Relaxed structures from a DFT study of an O vacancy holding one H in amorphous In-Ga-Zn oxide (In:Ga:Zn = 1:1:2)

They can include metastable forms and reference structures, such as a clean host or a free molecule. Learned potentials proposed many of the starting structures, and made any amorphous part.

A periodic cell (Ga18HIn18O89Zn36, charge +1), relaxed in r2SCAN:
162
Lattice="12.6079 0 0 0 12.6079 0 0 0 12.6079" pbc="T T T"
O 9.874 0.138 0.109
Zn 7.224 3.038 0.06
O 5.737 4.2 0.133
O 1.723 6.158 0.068
O 10.987 9.656 0.171
O 5.115 9.893 0.169
O 8.151 9.33 0.294
O 1.563 10.209 0.42
O 11.511 6.919 0.501
O 7.284 12.01 0.699
O 2.545 3.254 0.833
In 9.633 7.897 0.827
Zn 11.709 0.471 0.886
O 7.938 6.014 1.013
Ga 6.186 6.516 1.034
In 2.613 1.086 1.089
Zn 2.984 6.899 1.233
Ga 12.498 9.976 1.178
Ga 0.32 6.2 1.349
Zn 3.466 10.314 1.303
Ga 8.539 0.604 1.408
Ga 10.727 3.816 1.432
O 12.529 4.408 1.398
Zn 6.702 9.995 1.455
O 8.118 2.376 1.554
O 11.353 2.121 1.869
In 4.479 3.764 1.92
O 4.58 5.984 1.929
O 4.491 1.633 1.953
O 12.047 11.531 2.036
O 6.259 7.984 2.193
O 3.327 8.51 2.324
O 12.59 8.77 2.555
In 0.956 3.129 2.677
O 9.926 4.866 2.654
O 4.512 11.27 2.707
Zn 8.043 5.032 2.766
O 1.502 6.455 2.774
O 1.531 1.148 2.927
O 9.555 8.183 2.851
O 9.424 0.188 2.954
O 6.249 4.012 3.239
Ga 4.724 7.607 3.237
Ga 4.853 0.384 3.269
O 7.276 10.339 3.312
Zn 7.321 2.351 3.423
Zn 1.679 8.403 3.41
O 2.915 3.728 3.495
O 6.593 0.642 3.723
Ga 11.151 8.401 3.685
In 10.571 1.752 3.829
In 7.656 8.359 3.812
Ga 12.164 11.31 3.839
Zn 8.084 11.943 4.04
O 12.045 3.443 4.166
Zn 2.472 5.489 4.158
Zn 10.878 5.075 4.27
O 7.549 6.251 4.287
Zn 5.515 10.56 4.278
O 8.889 2.836 4.427
O 1.32 11.152 4.412
O 4.21 6.367 4.649
O 11.54 6.892 4.615
O 11.947 0.334 4.691
O 5.404 8.656 4.652
O 11.219 9.947 4.699
Ga 1.605 0.389 4.768
O 3.628 0.583 4.764
Zn 3.39 2.577 5.01
In 5.874 5.029 5.066
O 1.865 8.301 5.324
O 8.515 8.532 5.716
O 1.62 2.044 5.825
O 1.379 5.089 5.788
O 8.98 11.823 5.788
O 5.753 11.596 5.883
In 8.788 6.453 6.048
In 12.602 3.342 6.142
O 4.535 3.724 6.11
O 10.154 4.895 6.111
In 0.455 6.946 6.052
Zn 9.884 10.058 6.08
Zn 1.709 10.197 6.118
Zn 10.728 0.046 6.249
In 4.075 8.109 6.182
Ga 4.047 12.09 6.424
O 10.755 1.989 6.486
In 8.81 3.131 6.48
O 3.633 10.136 6.618
O 7.207 5.023 6.734
Zn 7.282 12.522 6.681
O 7.257 1.809 6.916
Zn 3.088 4.898 6.923
O 1.968 12.202 6.851
Zn 5.509 2.42 7.338
Zn 7.554 9.407 7.319
O 3.225 6.758 7.46
O 4.235 0.931 7.607
O 6.164 8.019 7.615
O 11.848 7.076 7.658
O 11.151 11.518 7.749
In 2.237 1.544 7.942
O 9.441 9.569 7.942
O 12.146 3.785 8.079
O 1.326 9.635 8.139
Zn 10.593 5.154 8.207
O 9.012 6.627 8.181
O 7.489 11.222 8.216
O 2.5 3.702 8.316
O 9.349 3.482 8.521
Zn 10.353 8.021 8.528
H 5.863 8.342 8.491
In 10.961 1.923 8.615
In 7.032 6.117 8.579
In 0.448 11.548 8.633
O 0.369 1.069 8.844
Ga 9.395 11.312 8.773
Zn 0.563 8.013 8.886
In 3.395 10.085 8.893
O 9.473 0.5 9.232
Zn 0.87 4.634 9.167
O 5.767 2.903 9.298
Zn 5.929 10.838 9.3
O 5.195 5.83 9.387
Zn 7.821 3.39 9.61
In 3.289 6.608 9.59
Zn 3.871 3.294 9.714
O 1.28 6.422 9.663
O 11.598 8.457 10.029
O 2.281 11.543 10.038
Zn 6.391 1.282 10.108
O 11.156 5.341 10.097
O 2.773 1.754 10.182
O 6.496 9.075 10.161
O 3.591 8.5 10.397
O 7.377 5.079 10.534
O 9.426 10.476 10.539
Zn 3.718 0.169 10.555
O 5.601 12.307 10.617
Zn 0.782 1.701 10.743
O 11.236 2.117 10.737
O 12.41 11.236 10.705
Zn 8.198 8.81 10.934
O 3.562 4.779 11.001
Ga 11.169 9.96 10.972
Zn 9.545 1.101 11.073
O 7.837 2.095 11.114
O 0.708 3.74 11.07
Ga 11.4 3.889 11.134
Ga 5.507 5.212 11.147
Zn 11.371 6.889 11.171
O 9.345 7.324 11.397
Ga 5.149 8.688 11.373
Ga 1.422 11.492 11.699
Zn 8.751 5.519 11.831
O 5.481 6.945 12
Ga 2.082 4.438 12.093
O 0.865 0.581 12.431
O 10.047 4.127 12.373
Zn 8.969 11.024 12.48
Zn 5.494 11.907 12.571
O 3.495 12.2 12.562

A periodic cell (Ga18HIn18O89Zn36, charge +1), relaxed in HSE06:
162
Lattice="12.6079 0 0 0 12.6079 0 0 0 12.6079" pbc="T T T"
O 9.868 0.153 0.1
Zn 7.192 3.022 0.054
O 5.689 4.157 0.111
O 1.733 6.152 0.063
O 11.026 9.66 0.167
O 5.12 9.891 0.174
O 8.179 9.349 0.314
O 1.569 10.225 0.437
O 11.526 6.927 0.503
O 7.285 12.005 0.694
O 2.548 3.271 0.824
In 9.691 7.963 0.825
Zn 11.707 0.471 0.894
In 2.627 1.124 1.042
O 7.887 5.959 1.02
Ga 6.173 6.53 1.039
Zn 2.994 6.886 1.235
Ga 12.515 9.983 1.197
Ga 0.333 6.193 1.331
Zn 3.481 10.319 1.312
Ga 8.531 0.606 1.393
Ga 10.726 3.83 1.422
O 12.525 4.412 1.406
O 8.08 2.362 1.549
Zn 6.715 9.999 1.467
O 11.331 2.131 1.853
In 4.48 3.761 1.928
O 4.585 5.972 1.931
O 4.467 1.64 1.976
O 12.059 11.532 2.052
O 6.26 7.983 2.201
O 3.328 8.498 2.331
O 12.594 8.778 2.568
In 0.954 3.156 2.673
O 9.911 4.824 2.67
O 4.504 11.257 2.738
Zn 8.031 5.029 2.769
O 1.507 6.438 2.758
O 9.563 8.172 2.847
O 9.406 0.184 2.931
O 1.506 1.169 2.851
Ga 4.727 7.61 3.239
Ga 4.846 0.372 3.267
O 6.23 4.001 3.261
O 7.27 10.321 3.334
Zn 7.312 2.342 3.428
Zn 1.678 8.363 3.41
O 2.897 3.708 3.494
O 6.577 0.635 3.723
Ga 11.156 8.387 3.688
In 10.549 1.753 3.787
In 7.664 8.349 3.811
Ga 12.129 11.321 3.858
Zn 8.077 11.944 4.031
O 12.055 3.43 4.172
Zn 2.475 5.475 4.154
Zn 10.871 5.056 4.279
O 7.534 6.251 4.285
Zn 5.508 10.544 4.315
O 8.889 2.795 4.44
O 1.274 11.223 4.493
Ga 1.622 0.44 4.619
O 4.201 6.367 4.631
O 11.566 6.871 4.584
O 11.879 0.353 4.656
O 3.598 0.571 4.747
O 5.407 8.632 4.663
O 11.211 9.937 4.691
Zn 3.391 2.567 5.031
In 5.86 5.043 5.06
O 1.834 8.291 5.328
O 8.514 8.511 5.713
O 1.604 1.967 5.809
O 1.381 5.072 5.783
O 8.975 11.822 5.782
O 5.729 11.622 5.895
In 0.445 6.916 6.034
In 0.01 3.291 6.137
O 4.535 3.735 6.087
O 10.103 4.901 6.099
In 8.733 6.438 6.064
Zn 9.861 10.056 6.057
In 4.04 8.103 6.156
Zn 1.709 10.207 6.151
Zn 10.725 0.048 6.254
O 10.77 1.985 6.514
In 8.844 3.1 6.483
Ga 4.03 12.092 6.459
O 3.635 10.107 6.559
O 7.154 5.065 6.742
Zn 7.277 12.519 6.689
O 7.281 1.814 6.917
Zn 3.087 4.887 6.927
O 2.061 12.136 7.076
Zn 5.539 2.456 7.322
Zn 7.577 9.4 7.339
O 3.282 6.74 7.447
O 4.25 0.995 7.553
O 11.863 7.088 7.635
O 6.2 8.03 7.669
O 11.178 11.534 7.758
O 9.466 9.58 7.928
In 2.254 1.517 7.964
O 12.149 3.791 8.047
Zn 10.582 5.142 8.197
O 9.001 6.626 8.185
O 1.337 9.625 8.161
O 7.507 11.219 8.223
O 2.495 3.669 8.296
O 9.352 3.478 8.516
Zn 10.362 8.016 8.498
H 5.899 8.371 8.534
In 10.977 1.922 8.623
In 7.018 6.135 8.588
In 0.473 11.552 8.65
Ga 9.416 11.316 8.766
O 0.374 1.079 8.854
Zn 0.558 8.005 8.89
In 3.392 10.11 8.875
O 9.497 0.498 9.231
Zn 0.876 4.624 9.15
O 5.774 2.923 9.286
Zn 5.921 10.851 9.289
O 5.201 5.848 9.409
Zn 7.827 3.416 9.617
O 1.316 6.411 9.619
In 3.309 6.627 9.571
Zn 3.872 3.289 9.703
O 11.588 8.45 10.026
Zn 6.393 1.301 10.089
O 11.183 5.347 10.08
O 2.278 11.522 10.084
O 2.79 1.743 10.186
O 6.496 9.092 10.191
O 3.594 8.504 10.385
O 7.373 5.096 10.543
O 9.438 10.472 10.536
Zn 3.711 0.143 10.572
O 5.608 12.332 10.611
Zn 0.791 1.708 10.74
O 11.233 2.139 10.728
O 12.409 11.229 10.705
O 3.56 4.78 10.977
Zn 8.195 8.821 10.96
Ga 11.176 9.953 10.965
Zn 9.549 1.124 11.064
O 7.835 2.105 11.105
O 0.712 3.743 11.069
Ga 11.407 3.902 11.123
Ga 5.499 5.215 11.157
Zn 11.35 6.887 11.169
O 9.343 7.335 11.439
Ga 5.135 8.693 11.372
Ga 1.402 11.488 11.711
Zn 8.733 5.536 11.861
O 5.461 6.948 12.013
Ga 2.095 4.444 12.071
O 0.87 0.582 12.427
O 10.069 4.158 12.366
Zn 8.951 11.052 12.447
Zn 5.505 11.894 12.544
O 3.518 12.218 12.585
